Relaxed surfaces of YCu5Si3 (Pnma)

Miller indices refer to the conventional cell with roughly a = 19.2 Å, b = 3.9 Å, c = 6.6 Å. A slab's termination, or an adsorbate's site, needn't be the most stable one. Unless it was free, the lattice is the bulk crystal's, which may come from another functional.

A (312) slab (100 Cu, 60 Si and 20 Y atoms), relaxed in r2SCAN:
180
Lattice="10.2787 0 0 -1.2821 20.7425 0 0 0 26.2956" pbc="T T F"
Si 6.297 19.531 7.649
Si 9.499 9.073 7.734
Si 1.439 2.341 7.815
Si 3.286 12.933 7.93
Cu 3.592 3.148 8.07
Si 1.548 19.346 8.096
Cu 5.523 6.953 8.203
Si 4.719 9.137 8.226
Cu 5.478 13.644 8.17
Cu 2.425 17.214 8.186
Cu 7.201 9.58 8.327
Y 1.904 10.274 8.336
Cu 3.989 20.094 8.267
Y -1.253 20.53 8.276
Cu 1.033 13.203 8.443
Cu 4.872 17.79 8.41
Cu 7.344 0.931 8.455
Cu 9.203 11.259 8.46
Cu 9.622 3.045 8.629
Si 3.95 5.311 8.627
Cu 8.17 7.246 8.568
Cu 0.447 7.322 8.634
Cu 3.065 7.503 8.59
Cu -0.034 17.641 8.609
Cu 7.376 17.675 8.593
Y 6.675 4.174 8.744
Cu 1.538 4.548 8.716
Y 8.531 14.403 8.675
Si 0.969 15.465 8.718
Cu 2.931 0.821 8.841
Si 5.185 1.645 8.825
Si 6.989 11.924 8.757
Cu 4.704 11.348 8.902
Si 5.912 15.79 8.893
Si 9.398 5.307 9.012
Cu 3.5 15.097 8.988
Si 6.444 8.082 10.03
Si 3.232 18.619 9.969
Si 8.786 1.476 10.169
Cu 0.92 2.065 10.238
Si 0.307 11.92 10.214
Cu 2.684 12.654 10.322
Si 8.749 18.409 10.304
Si 1.699 8.21 10.421
Cu 2.509 5.958 10.5
Cu 0.893 19.131 10.494
Cu 4.165 8.642 10.617
Cu -0.603 16.228 10.581
Cu 4.543 0.153 10.724
Cu 5.088 6.131 10.744
Cu 6.311 10.449 10.696
Cu 1.842 16.779 10.67
Y 6.042 19.57 10.729
Cu 6.475 1.997 10.84
Y 9.218 9.269 10.807
Cu 8.255 12.229 10.761
Cu 4.486 16.674 10.78
Cu 7.744 6.248 10.909
Cu 0.014 6.472 10.95
Cu 7.139 16.472 10.884
Y 3.688 3.204 10.997
Cu 8.731 3.742 11.043
Y 5.556 13.545 11.033
Si 0.896 4.24 11.079
Cu 0.562 14.107 11.195
Si 2.271 0.583 11.34
Cu 1.691 10.376 11.349
Si 4.018 10.965 11.253
Si 2.912 14.799 11.346
Cu 8.894 20.595 11.3
Si 8.35 14.439 11.543
Si 6.37 4.312 11.611
Si 0.274 17.697 12.328
Si 3.488 7.123 12.359
Cu 8.165 1.194 12.491
Cu -0.329 11.717 12.565
Si 5.846 0.494 12.67
Si 7.631 10.896 12.659
Si 5.73 17.387 12.705
Cu 8.092 18.207 12.691
Si 8.968 7.198 12.835
Cu 1.123 7.757 12.842
Cu 9.815 4.956 12.935
Y 3.029 18.652 12.944
Cu 2.093 5.219 13.002
Y 6.177 8.303 13.018
Cu 3.296 9.445 13.031
Cu 6.713 15.277 13.143
Cu 1.442 15.716 13.069
Cu 0.232 19.914 13.119
Cu 5.331 11.359 13.176
Cu 4.121 15.557 13.226
Cu 9.129 15.996 13.152
Cu 3.549 1.086 13.264
Y 0.668 2.227 13.277
Cu 4.752 5.311 13.294
Cu 7.309 5.574 13.36
Y 2.534 12.621 13.351
Cu 5.722 2.774 13.454
Si 8.156 3.332 13.46
Si 0.999 10.036 13.626
Cu 7.75 13.066 13.604
Si -0.167 13.886 13.59
Si 8.211 20.377 13.637
Cu 5.892 19.555 13.73
Cu 8.959 9.336 13.804
Si 3.357 3.407 13.936
Si 5.289 13.576 13.967
Si 0.475 6.219 14.684
Si 7.492 16.834 14.752
Cu 5.154 0.155 14.947
Si 2.651 16.474 14.95
Si 4.574 9.948 14.955
Cu 6.948 10.678 14.995
Si 1.545 20.308 15.043
Cu 5.001 17.166 15.1
Si 5.949 6.29 15.216
Cu 6.831 4.059 15.346
Cu 8.393 6.789 15.253
Y 3.157 7.326 15.298
Y 0.007 17.728 15.262
Cu 9.38 4.283 15.387
Cu 8.703 14.801 15.411
Y 7.906 1.261 15.488
Cu 0.37 8.533 15.456
Cu 1.077 14.599 15.516
Cu 7.587 19.044 15.535
Cu 0.535 0.082 15.599
Cu 1.757 4.399 15.552
Cu 2.302 10.377 15.571
Y -0.479 11.703 15.566
Cu 3.721 14.494 15.626
Cu 2.68 1.889 15.678
Cu 6.166 15.045 15.715
Cu 4.336 4.572 15.796
Cu 4.67 12.142 15.802
Si 5.146 2.32 15.874
Si 7.092 12.864 15.992
Cu 2.879 18.619 15.974
Cu 5.925 8.466 16.058
Si 8.338 9.055 16.126
Si 5.256 19.353 16.081
Si 0.402 2.448 16.266
Si 2.331 12.654 16.327
Si 7.725 5.223 17.283
Cu 2.063 16.176 17.308
Si -0.349 15.482 17.403
Cu 0.86 19.925 17.394
Si 1.66 8.886 17.471
Cu 3.914 9.709 17.454
Si 8.853 19.348 17.539
Cu 5.307 5.982 17.58
Y 0.17 6.357 17.551
Si 4.594 15.808 17.577
Y 7.311 16.87 17.621
Cu 3.78 3.027 17.706
Cu 6.398 3.209 17.662
Cu 8.954 3.285 17.728
Si 2.896 5.219 17.669
Cu 7.501 7.485 17.667
Cu 5.597 13.632 17.686
Cu 8.466 13.598 17.703
Cu -0.499 9.599 17.84
Cu 6.638 20.014 17.836
Cu 0.691 13.483 17.885
Cu 4.53 18.07 17.852
Y 4.941 0.257 17.96
Cu 9.922 0.951 17.969
Y 6.816 10.743 18.02
Cu 1.574 11.179 18.029
Si 2.126 1.394 18.07
Cu 1.322 3.577 18.093
Cu 3.138 14.058 18.11
Cu 0.085 17.629 18.126
Cu 3.253 7.383 18.226
Si 4.015 11.927 18.199
Si 2.277 18.34 18.365
Si 5.406 8.19 18.48
Si 7.625 1.457 18.562
Si 9.545 11.742 18.647

A (610) slab (100 Cu, 60 Si and 20 Y atoms), relaxed in r2SCAN:
180
Lattice="6.6334 0 0 0 30.4519 0 0 0 26.9935" pbc="T T F"
Si 2.95 7.175 7.676
Cu 2.528 9.528 7.725
Si 0.367 22.401 7.676
Cu 0.789 24.754 7.725
Si 0.721 2.314 7.769
Si 2.596 17.54 7.769
Si 5.447 7.436 8.02
Si 4.503 22.662 8.02
Y 0.804 5.179 8.267
Cu 5.78 9.869 8.273
Y 2.513 20.405 8.267
Cu 4.17 25.095 8.273
Cu 6.191 0.398 8.539
Cu 2.445 12.82 8.538
Cu 3.759 15.624 8.539
Cu 0.872 28.046 8.538
Cu 1.939 0.381 8.557
Cu 2.795 2.776 8.649
Cu 1.377 15.607 8.557
Cu 0.522 18.002 8.649
Cu 5.346 2.914 8.802
Cu 4.314 5.477 8.76
Cu 4.604 18.14 8.802
Cu 5.636 20.703 8.76
Si 1.084 10.931 8.928
Y 5.799 13.199 8.851
Si 2.233 26.157 8.928
Y 4.151 28.425 8.851
Si 3.873 11.007 8.998
Si 6.077 26.233 8.998
Si 4.09 0.879 9.115
Cu 0.876 8.309 9.076
Si 5.86 16.105 9.115
Cu 2.441 23.535 9.076
Cu 4.005 8.619 9.44
Cu 5.945 23.845 9.44
Cu 2.556 6.706 10.055
Cu 0.76 21.932 10.055
Si 2.599 14.389 10.174
Si 0.717 29.615 10.174
Si 2.83 4.345 10.292
Si 0.487 19.571 10.292
Si 5.585 4.502 10.522
Cu 5.739 7.007 10.517
Si 4.366 19.727 10.522
Cu 4.211 22.233 10.517
Cu 2.392 9.926 10.794
Cu 0.925 25.152 10.794
Y 0.787 2.166 10.868
Cu 1.293 12.388 10.925
Cu 3.785 12.431 10.93
Y 2.53 17.392 10.868
Cu 2.024 27.614 10.925
Cu 6.165 27.657 10.93
Cu 0.488 15.034 10.969
Cu 2.829 30.26 10.969
Cu 4.222 2.382 11.097
Cu 4.645 15.157 11.127
Cu 5.728 17.608 11.097
Cu 5.306 30.383 11.127
Y 5.808 10.167 11.293
Y 4.142 25.393 11.293
Si 1.091 7.87 11.511
Si 2.225 23.096 11.511
Cu 0.926 5.362 11.574
Cu 2.391 20.588 11.574
Si 3.797 8.019 11.727
Si 6.153 23.245 11.727
Si 5.848 13.128 11.758
Si 4.102 28.354 11.758
Cu 4.051 5.665 11.909
Cu 5.899 20.89 11.909
Cu 2.633 3.661 12.576
Cu 0.683 18.887 12.576
Si 2.623 11.352 12.715
Si 0.694 26.578 12.715
Si 2.785 1.26 12.806
Si 0.532 16.486 12.806
Cu 5.693 3.92 12.93
Cu 4.257 19.146 12.93
Si 5.551 1.442 13.017
Si 4.399 16.668 13.017
Y 2.535 14.308 13.204
Y 0.781 29.534 13.204
Cu 2.358 6.828 13.36
Cu 1.35 9.381 13.369
Cu 0.517 11.999 13.43
Cu 0.959 22.054 13.36
Cu 1.967 24.607 13.369
Cu 2.8 27.225 13.43
Cu 3.834 9.471 13.564
Cu 4.666 12.089 13.624
Cu 5.674 14.641 13.633
Cu 6.117 24.697 13.564
Cu 5.284 27.315 13.624
Cu 4.276 29.867 13.633
Y 5.852 7.161 13.79
Y 4.098 22.387 13.79
Si 1.082 4.801 13.976
Si 2.234 20.027 13.976
Cu 0.941 2.324 14.064
Cu 2.376 17.55 14.064
Si 3.849 4.983 14.188
Si 6.102 20.209 14.188
Si 5.94 10.117 14.279
Si 4.011 25.343 14.279
Cu 4 2.582 14.418
Cu 5.95 17.808 14.418
Cu 2.583 0.579 15.085
Cu 0.734 15.805 15.085
Si 2.532 8.341 15.235
Si 0.785 23.567 15.235
Si 0.481 13.45 15.266
Si 2.836 28.676 15.266
Cu 5.708 0.882 15.42
Cu 4.243 16.108 15.42
Si 4.408 13.6 15.483
Si 5.542 28.826 15.483
Y 2.491 11.303 15.701
Y 0.826 26.529 15.701
Cu 2.411 3.861 15.897
Cu 1.328 6.312 15.867
Cu 0.906 19.087 15.897
Cu 1.989 21.538 15.867
Cu 3.805 6.435 16.024
Cu 6.145 21.661 16.024
Y 5.846 4.077 16.126
Cu 0.468 9.039 16.063
Cu 4.61 9.081 16.069
Y 4.104 19.303 16.126
Cu 2.849 24.265 16.063
Cu 5.34 24.307 16.069
Cu 5.709 11.543 16.199
Cu 4.241 26.769 16.199
Si 1.049 1.742 16.471
Cu 2.422 14.462 16.476
Si 2.268 16.968 16.471
Cu 0.895 29.688 16.476
Si 3.804 1.899 16.702
Si 6.146 17.125 16.702
Si 5.916 7.081 16.819
Si 4.034 22.307 16.819
Cu 5.873 14.763 16.938
Cu 4.077 29.989 16.938
Cu 0.688 12.85 17.554
Cu 2.628 28.076 17.554
Si 2.544 5.364 17.879
Cu 4.192 13.16 17.918
Si 0.773 20.59 17.879
Cu 5.758 28.386 17.918
Si 0.556 10.462 17.995
Si 2.761 25.688 17.995
Y 2.482 8.27 18.142
Si 4.401 10.538 18.065
Y 0.834 23.496 18.142
Si 5.549 25.764 18.065
Cu 2.319 0.766 18.233
Cu 1.287 3.33 18.191
Cu 0.998 15.992 18.233
Cu 2.03 18.556 18.191
Cu 3.838 3.468 18.345
Cu 6.112 18.694 18.345
Cu 4.694 5.863 18.436
Cu 5.256 21.089 18.436
Cu 0.443 5.846 18.455
Cu 5.762 8.649 18.455
Cu 2.874 21.072 18.455
Cu 4.188 23.875 18.455
Y 5.83 1.064 18.726
Cu 2.463 11.601 18.72
Y 4.121 16.29 18.726
Cu 0.854 26.827 18.72
Si 2.131 14.033 18.974
Si 1.186 29.259 18.974
Si 5.913 3.929 19.225
Si 4.037 19.155 19.225
Cu 5.845 11.941 19.268
Si 6.267 14.295 19.317
Cu 4.105 27.167 19.268
Si 3.683 29.521 19.317

A (100) slab (20 Cu, 12 Si and 4 Y atoms), relaxed in r2SCAN with the first 19 atoms held:
36
Lattice="3.9258 0 0 0 6.6334 0 0 0 33.481" pbc="T T F"
Si 0.981 4.362 11.906
Cu 2.944 0.777 13.084
Cu 0.981 2.446 13.348
Cu 2.944 4.187 13.462
Cu 0.981 5.856 13.726
Si 2.944 2.271 14.904
Si 2.944 6.064 15.075
Cu 0.981 0.92 15.595
Y 0.981 4.118 16.181
Cu 2.944 2.018 17.3
Cu 2.944 6.149 17.411
Si 0.981 0.756 17.994
Si 2.944 4.073 18.465
Cu 0.981 2.832 19.049
Cu 0.981 5.334 19.16
Y 2.944 0.801 20.279
Cu 2.944 4.237 20.865
Si 0.981 2.748 21.384
Si 0.981 5.588 21.556
Cu 2.944 1.362 7.956
Cu 2.944 3.796 7.963
Si 0.981 2.591 8.193
Si 2.944 5.881 8.821
Cu 0.981 0.528 9.346
Cu 0.981 4.609 9.489
Y 2.944 2.532 10.713
Cu 2.944 5.699 11.229
Si 0.981 0.557 11.7
Cu 2.944 2.54 22.789
Cu 0.981 0.856 22.919
Cu 2.944 5.779 23.111
Cu 0.981 4.125 23.338
Si 2.944 1.104 24.782
Cu 0.981 2.372 24.986
Si 2.944 3.775 24.972
Y 0.981 5.819 25.548

A (501) slab (80 Cu, 48 Si and 16 Y atoms), relaxed in r2SCAN with the first 60 atoms held:
144
Lattice="3.9258 0 0 0 38.3737 0 0 0 29.4765" pbc="T T F"
Cu 2.944 36.757 12.048
Cu 0.981 6.223 12.346
Y 2.944 3.849 12.388
Si 2.944 7.589 12.466
Si 0.981 1.61 12.563
Cu 2.944 9.913 12.599
Cu 0.981 17.247 12.603
Cu 2.944 18.913 12.829
Cu 0.981 26.247 12.834
Si 2.944 34.55 12.869
Si 0.981 28.572 12.966
Y 0.981 32.311 13.044
Cu 2.944 29.938 13.086
Cu 0.981 37.777 13.385
Si 0.981 22.605 13.614
Cu 0.981 8.33 13.701
Si 0.981 10.692 13.727
Cu 2.944 24.12 13.697
Cu 2.944 12.132 13.761
Y 0.981 14.51 13.851
Si 2.944 16.748 13.874
Cu 0.981 20.223 13.897
Cu 2.944 0.979 13.995
Cu 0.981 35.371 14.146
Si 0.981 4.975 14.322
Si 2.944 36.919 14.446
Cu 2.944 6.523 14.622
Cu 0.981 2.541 14.773
Cu 2.944 21.671 14.871
Si 0.981 25.146 14.895
Y 2.944 27.384 14.918
Cu 0.981 29.762 15.007
Si 2.944 31.202 15.041
Cu 0.981 17.774 15.072
Cu 2.944 33.564 15.068
Si 2.944 19.289 15.154
Cu 2.944 4.117 15.384
Y 2.944 9.583 15.724
Cu 0.981 11.956 15.682
Si 2.944 13.322 15.802
Si 0.981 7.344 15.899
Cu 2.944 15.647 15.935
Cu 0.981 22.981 15.939
Si 2.944 1.91 16.206
Cu 2.944 24.647 16.165
Cu 0.981 31.981 16.17
Si 0.981 34.305 16.303
Cu 2.944 35.671 16.422
Y 0.981 38.045 16.381
Cu 0.981 5.137 16.721
Cu 0.981 14.063 17.037
Si 0.981 28.338 16.951
Cu 2.944 29.853 17.033
Si 0.981 16.426 17.063
Cu 2.944 17.865 17.097
Y 0.981 20.243 17.187
Si 2.944 22.482 17.21
Cu 0.981 25.957 17.234
Cu 2.944 6.713 17.332
Cu 0.981 2.73 17.482
Si 0.981 32.252 7.55
Si 0.981 13.902 8.134
Cu 2.944 33.555 8.127
Y 2.944 16.021 8.329
Cu 0.981 29.787 8.518
Cu 2.944 31.187 8.487
Si 2.944 19.533 8.636
Cu 2.944 21.979 8.731
Cu 0.981 18.3 8.923
Si 0.981 34.382 9.033
Si 2.944 1.757 9.108
Cu 2.944 13.15 9.146
Y 2.944 36.567 9.143
Cu 0.981 0.527 9.185
Cu 0.981 11.72 9.265
Cu 0.981 20.699 9.388
Si 2.944 28.909 9.439
Cu 2.944 4.079 9.46
Si 0.981 23.089 9.451
Cu 2.944 24.245 9.757
Y 0.981 26.663 9.806
Cu 0.981 32.091 10
Si 0.981 5.142 10.207
Cu 0.981 2.713 10.304
Si 2.944 10.957 10.281
Si 0.981 16.497 10.385
Cu 2.944 6.316 10.554
Y 0.981 8.77 10.616
Cu 0.981 14.182 10.572
Cu 2.944 18.025 10.606
Cu 2.944 33.589 10.695
Cu 0.981 29.725 10.984
Si 2.944 31.168 11.02
Si 0.981 37.55 10.999
Cu 2.944 0.786 11.365
Si 0.981 19.396 11.404
Cu 0.981 35.105 11.427
Cu 2.944 15.722 11.646
Y 2.944 21.669 11.615
Cu 0.981 11.888 11.749
Si 2.944 13.345 11.723
Cu 0.981 24.035 11.686
Si 2.944 25.507 11.656
Cu 2.944 27.883 11.717
Si 0.981 10.734 17.733
Si 2.944 4.313 17.781
Cu 2.944 12.193 17.797
Cu 0.981 8.302 18.058
Y 2.944 32.987 18.147
Cu 2.944 27.516 18.238
Si 0.981 30.761 18.173
Cu 0.981 23.618 18.281
Cu 2.944 0.881 18.435
Si 2.944 25.169 18.447
Cu 0.981 35.454 18.441
Si 2.944 36.888 18.454
Cu 2.944 9.835 18.77
Y 2.944 15.269 18.952
Cu 0.981 17.682 18.989
Si 0.981 13.031 19.337
Si 2.944 18.845 19.31
Cu 2.944 21.252 19.327
Cu 0.981 28.631 19.335
Cu 0.981 37.846 19.359
Cu 2.944 30.226 19.453
Cu 2.944 3.014 19.63
Y 0.981 5.344 19.629
Si 2.944 7.537 19.704
Si 0.981 1.782 19.751
Cu 0.981 19.94 20.069
Cu 2.944 23.571 20.088
Cu 2.944 35.223 20.112
Cu 0.981 10.749 20.27
Cu 2.944 12.152 20.259
Si 0.981 22.334 20.34
Y 0.981 25.928 20.425
Si 0.981 33.966 20.378
Cu 0.981 31.542 20.495
Cu 0.981 8.377 20.611
Si 2.944 28.109 20.875
Cu 2.944 32.914 21.138
Si 2.944 9.665 21.212
Cu 0.981 29.264 21.631
Si 2.944 30.598 21.811

A (112) slab (100 Cu, 60 Si and 20 Y atoms), relaxed in r2SCAN:
180
Lattice="10.2787 0 0 2.9989 19.4654 0 0 0 29.425" pbc="T T F"
Si 7.442 4.76 7.81
Cu 9.589 5.654 7.84
Si 9.905 7.91 8.038
Y 2.334 6.757 8.242
Cu 5.269 5.519 8.294
Cu 7.57 7.072 8.298
Si 3.296 1.278 8.44
Si 5.099 7.804 8.524
Cu 3.064 3.573 8.652
Y 6.028 2.374 8.829
Si 8.831 1.182 8.92
Cu 1.003 1.972 8.902
Si 0.888 4.334 8.896
Cu 8.918 3.508 9.132
Cu 12.713 18.609 9.529
Cu 8.487 9.023 9.564
Cu 6.044 9.605 9.649
Cu 4.882 19.233 9.612
Cu 11.003 9.033 9.777
Cu 3.581 9.061 9.843
Cu 10.251 19.132 9.849
Cu 7.382 19.175 9.815
Si 4.484 4.432 10.241
Cu 6.853 5.157 10.189
Si 3.299 14.409 10.291
Cu 5.492 15.137 10.376
Si 6.842 7.504 10.497
Si 11.262 17.043 10.466
Si 5.928 17.407 10.557
Y 9.66 6.326 10.712
Cu 4.497 6.759 10.719
Cu 11.326 14.78 10.716
Y 8.536 15.982 10.69
Cu 2.177 5.156 10.764
Cu 3.521 16.763 10.817
Si 0.24 0.946 10.91
Si 9.538 10.561 10.939
Si 2.085 7.579 10.983
Cu 10.511 3.33 11.088
Si 4.67 10.851 11.077
Cu 9.201 12.88 11.205
Si 5.759 0.814 11.318
Cu 8.179 1.608 11.29
Cu 7.182 11.133 11.313
Y 1.908 11.889 11.309
Si 6.981 13.571 11.331
Y 3.038 2.052 11.425
Si 8.224 3.945 11.582
Cu 5.874 3.189 11.747
Cu 4.668 13.086 11.685
Cu 5.49 8.725 12.04
Cu 12.12 18.819 12.04
Cu 9.686 18.216 12.089
Cu 8.126 8.839 12.151
Cu 3.058 9.35 12.241
Cu 4.498 18.733 12.178
Cu 7.151 18.555 12.338
Cu 10.777 8.984 12.359
Cu 3.859 4.861 12.563
Si 10.589 13.967 12.741
Cu 2.701 14.709 12.674
Si 1.535 4.137 12.881
Si 3.895 7.168 13.003
Y 6.681 6.044 13.133
Cu 1.418 6.503 13.105
Cu 8.257 14.375 13.213
Y 5.569 15.744 13.168
Cu 10.856 16.319 13.198
Si 2.92 17.057 13.167
Si 7.541 0.648 13.405
Cu 9.52 4.868 13.358
Si 9.366 7.277 13.502
Si 6.553 10.214 13.508
Si 8.365 16.723 13.462
Cu 7.485 2.99 13.65
Cu 6.351 12.635 13.571
Cu 5.084 1.273 13.658
Y 10.303 1.718 13.797
Cu 4.232 10.937 13.756
Si 2.739 0.438 13.875
Si 1.735 10.445 13.894
Y 9.219 11.459 13.876
Si 5.177 3.621 14.047
Si 4.043 13.322 14.017
Cu 11.962 12.766 14.23
Cu 2.878 2.81 14.346
Cu 2.473 8.247 14.533
Cu 5.087 8.535 14.614
Cu 11.713 18.374 14.607
Cu 9.116 18.675 14.614
Cu 7.756 8.622 14.811
Cu 6.726 17.948 14.811
Cu 4.129 18.248 14.818
Cu 10.369 8.91 14.892
Cu 9.964 14.347 15.079
Cu 0.881 4.391 15.195
Si 8.799 3.835 15.408
Si 7.666 13.536 15.378
Y 3.624 5.698 15.549
Si 11.108 6.712 15.531
Si 10.104 16.719 15.55
Y 2.54 15.439 15.628
Cu 8.611 6.22 15.669
Cu 5.357 14.167 15.775
Cu 7.758 15.884 15.766
Cu 6.492 4.522 15.854
Si 6.29 6.943 15.917
Si 3.477 9.88 15.923
Si 4.478 0.434 15.963
Si 5.302 16.509 16.02
Cu 3.323 12.289 16.067
Cu 1.986 0.838 16.227
Cu 4.586 2.782 16.212
Si 9.923 0.1 16.258
Y 7.274 1.413 16.257
Cu 11.424 10.654 16.32
Y 6.162 11.113 16.292
Si 8.948 9.989 16.422
Si 11.308 13.02 16.544
Si 2.253 3.19 16.684
Cu 10.142 2.448 16.751
Cu 8.984 12.296 16.862
Cu 2.066 8.173 17.066
Cu 8.691 18.067 17.087
Cu 9.785 7.807 17.184
Cu 11.343 17.89 17.247
Cu 4.717 8.318 17.274
Cu 6.156 18.406 17.336
Cu 7.353 8.432 17.385
Cu 3.721 17.804 17.385
Cu 8.175 4.071 17.74
Cu 6.969 13.968 17.678
Si 4.619 13.212 17.843
Y 9.805 15.105 18
Si 5.861 3.586 18.094
Y 10.935 5.268 18.116
Cu 5.661 6.024 18.112
Cu 4.664 15.549 18.135
Si 7.084 16.343 18.107
Cu 3.642 4.277 18.22
Si 8.173 6.306 18.348
Cu 2.331 13.827 18.337
Si 10.758 9.578 18.442
Si 3.304 6.596 18.486
Si 12.603 16.211 18.515
Cu 9.322 0.394 18.608
Y 4.306 1.175 18.735
Cu 1.517 2.377 18.709
Cu 8.346 10.398 18.706
Y 3.183 10.831 18.713
Cu 10.666 12.001 18.661
Si 6.001 9.653 18.928
Si 9.914 19.215 18.868
Si 1.581 0.114 18.959
Cu 7.351 2.02 19.049
Si 9.544 2.748 19.134
Cu 5.99 12 19.236
Si 8.359 12.725 19.184
Cu 1.84 8.124 19.648
Cu 9.262 8.096 19.582
Cu 8.459 17.447 19.61
Cu 5.591 17.49 19.576
Cu 6.799 7.552 19.776
Cu 10.96 17.389 19.813
Cu 4.356 8.134 19.861
Cu 3.129 18.014 19.896
Cu 3.925 13.649 20.293
Si 11.955 12.823 20.529
Cu 11.84 15.185 20.523
Si 4.012 15.975 20.505
Y 6.815 14.783 20.596
Cu 9.779 13.584 20.773
Si 7.744 9.353 20.901
Si 9.547 15.879 20.985
Cu 5.273 10.085 21.127
Cu 7.574 11.638 21.13
Y 10.508 10.4 21.183
Si 2.938 9.247 21.387
Cu 3.253 11.503 21.585
Si 5.401 12.397 21.615

A (212) slab (100 Cu, 60 Si and 20 Y atoms), relaxed in r2SCAN:
180
Lattice="10.2787 0 0 -4.281 19.9539 0 0 0 27.7748" pbc="T T F"
Si 0.184 13.206 7.782
Cu 2.44 13.815 7.935
Cu 1.981 17.943 7.938
Cu -2.121 13.149 8.034
Si 6.502 9.204 8.061
Cu 4.55 17.626 8.22
Y 5.578 14.523 8.42
Y -1.121 10.489 8.532
Cu 6.173 11.47 8.464
Si 2.984 15.98 8.452
Si 1.724 9.429 8.571
Cu 4.209 9.774 8.584
Si 3.925 12.139 8.721
Cu 0.615 15.424 8.698
Cu 2.52 7.243 8.773
Si -1.787 15.294 8.795
Si 8.764 2.595 8.956
Cu 1.591 11.717 8.95
Cu 0.636 3.423 9.091
Cu 5.176 7.508 9.132
Cu 0.062 7.813 9.104
Si 0.364 19.037 9.082
Cu 7.76 7.602 9.172
Si 0.963 5.647 9.395
Si 5.964 18.901 9.476
Y 3.698 4.538 9.631
Cu 8.844 4.9 9.55
Y 7.394 0.088 9.699
Cu 4.417 1.301 9.733
Cu 6.663 3.372 9.676
Cu -1.924 19.645 9.651
Si 6.431 5.66 9.779
Cu -3.553 16.684 9.907
Cu -1.047 17.309 9.912
Si 2.243 2.022 9.997
Cu -0.025 1.207 10.176
Si 7.504 12.395 10.154
Cu -0.452 13.192 10.182
Cu 1.555 17.138 10.318
Si 3.446 8.53 10.477
Cu 4.195 16.869 10.463
Cu 5.195 12.683 10.689
Cu 3.222 10.944 10.82
Y 2.545 14.05 10.822
Si -1.309 8.739 10.87
Cu 1.154 9.159 10.987
Si -0.109 15.414 11.014
Y 6.194 9.789 11.085
Cu -2.481 14.654 11.083
Cu -0.488 6.502 11.178
Si 0.915 11.563 11.275
Si 5.364 14.953 11.259
Si 5.86 1.985 11.392
Cu 8.251 2.59 11.392
Cu 2.091 6.686 11.41
Cu -1.387 11.033 11.498
Si -2.689 18.365 11.501
Cu 4.755 6.832 11.574
Cu 7.298 7.061 11.576
Cu 5.175 18.929 11.839
Si 8.191 4.855 11.944
Cu 3.528 2.598 11.964
Y 0.711 3.801 11.975
Cu 5.755 4.343 11.972
Si 2.826 18.15 12.011
Cu 1.625 0.742 12.058
Y 0.095 19.334 12.117
Si 3.393 4.985 12.467
Si 9.61 1.218 12.637
Cu 6.882 12.456 12.569
Cu -1.512 16.558 12.589
Cu 6.182 16.766 12.552
Cu 7.224 0.498 12.717
Si 4.572 11.597 12.711
Cu 3.743 15.999 12.709
Cu 1.196 16.331 12.809
Si 0.473 7.881 12.9
Cu 2.269 12.084 13.133
Cu 8.381 8.559 13.322
Cu 0.241 10.268 13.273
Y -0.483 13.414 13.282
Si 5.963 8.001 13.367
Y 3.148 9.109 13.42
Cu 4.746 13.845 13.436
Si 7.111 14.725 13.38
Cu 5.202 1.988 13.709
Cu 6.822 5.783 13.703
Cu -0.902 6.057 13.749
Si 2.296 14.354 13.747
Si -2.06 10.928 13.815
Si 2.907 1.305 13.96
Cu 1.75 6.176 14.026
Si 4.549 17.833 14.028
Cu 4.304 6.45 14.072
Cu 5.925 10.245 14.066
Cu 2.099 18.342 14.338
Y 7.978 3.124 14.355
Si 5.163 4.232 14.407
Si -0.266 17.463 14.395
Cu 0.606 1.965 14.502
Cu 2.745 3.675 14.452
Y -2.951 18.774 14.493
Cu 8.857 0.15 14.642
Si 0.374 4.352 14.875
Cu 5.649 15.856 14.965
Si 6.554 0.636 15.064
Si 1.516 11.015 15.138
Cu 3.902 11.735 15.058
Cu 3.102 16.188 15.066
Cu 0.663 15.421 15.223
Cu -1.922 15.629 15.186
Cu -0.037 19.731 15.206
Si 7.733 7.249 15.307
Cu -0.778 11.492 15.717
Y 6.75 12.853 15.657
Si 2.935 7.378 15.831
Cu 5.371 7.89 15.803
Y 0.136 8.432 15.799
Cu 7.598 9.635 15.811
Si 4.019 14.038 15.764
Cu 1.671 13.258 15.936
Cu 3.829 5.172 16.199
Cu 6.371 5.401 16.2
Cu 2.234 1.201 16.276
Si -0.745 13.822 16.274
Cu 9.035 5.547 16.365
Cu 2.876 9.643 16.382
Si 5.266 10.248 16.383
Si -0.068 0.67 16.499
Si 1.481 17.234 16.516
Cu 1.335 5.731 16.597
Y 4.932 2.444 16.69
Cu -0.952 17.533 16.692
Cu -0.306 3.074 16.788
Si -3.325 16.773 16.761
Si 2.157 3.494 16.905
Cu 7.905 1.289 16.955
Y 4.3 18.137 16.953
Cu 1.65 19.504 17.085
Si 7.68 3.703 17.298
Cu 2.65 15.318 17.312
Cu 5.29 15.049 17.457
Cu 0.873 11.026 17.599
Cu -2.982 18.995 17.593
Si -0.659 19.792 17.621
Si -1.396 10.212 17.778
Cu -2.386 14.878 17.863
Cu 0.119 15.503 17.868
Si 4.695 6.573 17.996
Cu 6.71 10.933 18.042
Y 7.428 7.695 18.144
Cu 4.463 8.862 18.099
Y 3.732 12.145 18.075
Cu -1.51 12.542 18.124
Cu 2.282 7.333 18.224
Si 0.881 13.286 18.299
Si -0.115 6.586 18.38
Cu 3.366 4.631 18.603
Cu 5.95 4.725 18.643
Cu 0.785 4.42 18.671
Cu 0.211 8.811 18.684
Si 6.482 13.15 18.693
Cu 9.535 0.516 18.824
Si 2.362 9.638 18.819
Cu 8.606 4.99 19.002
Si -1.646 16.893 18.98
Si 7.201 0.094 19.054
Cu 6.23 16.763 19.077
Y 1.968 1.744 19.243
Cu 6.917 2.459 19.191
Si 9.402 2.804 19.204
Cu 4.953 0.763 19.311
Si 3.862 16.207 19.323
Y 1.267 17.664 19.355
Cu 2.295 14.561 19.555
Si 4.625 3.029 19.713
Cu -1.312 19.039 19.741
Cu 4.864 14.244 19.837
Cu 4.405 18.372 19.84
Si -3.617 18.981 19.993
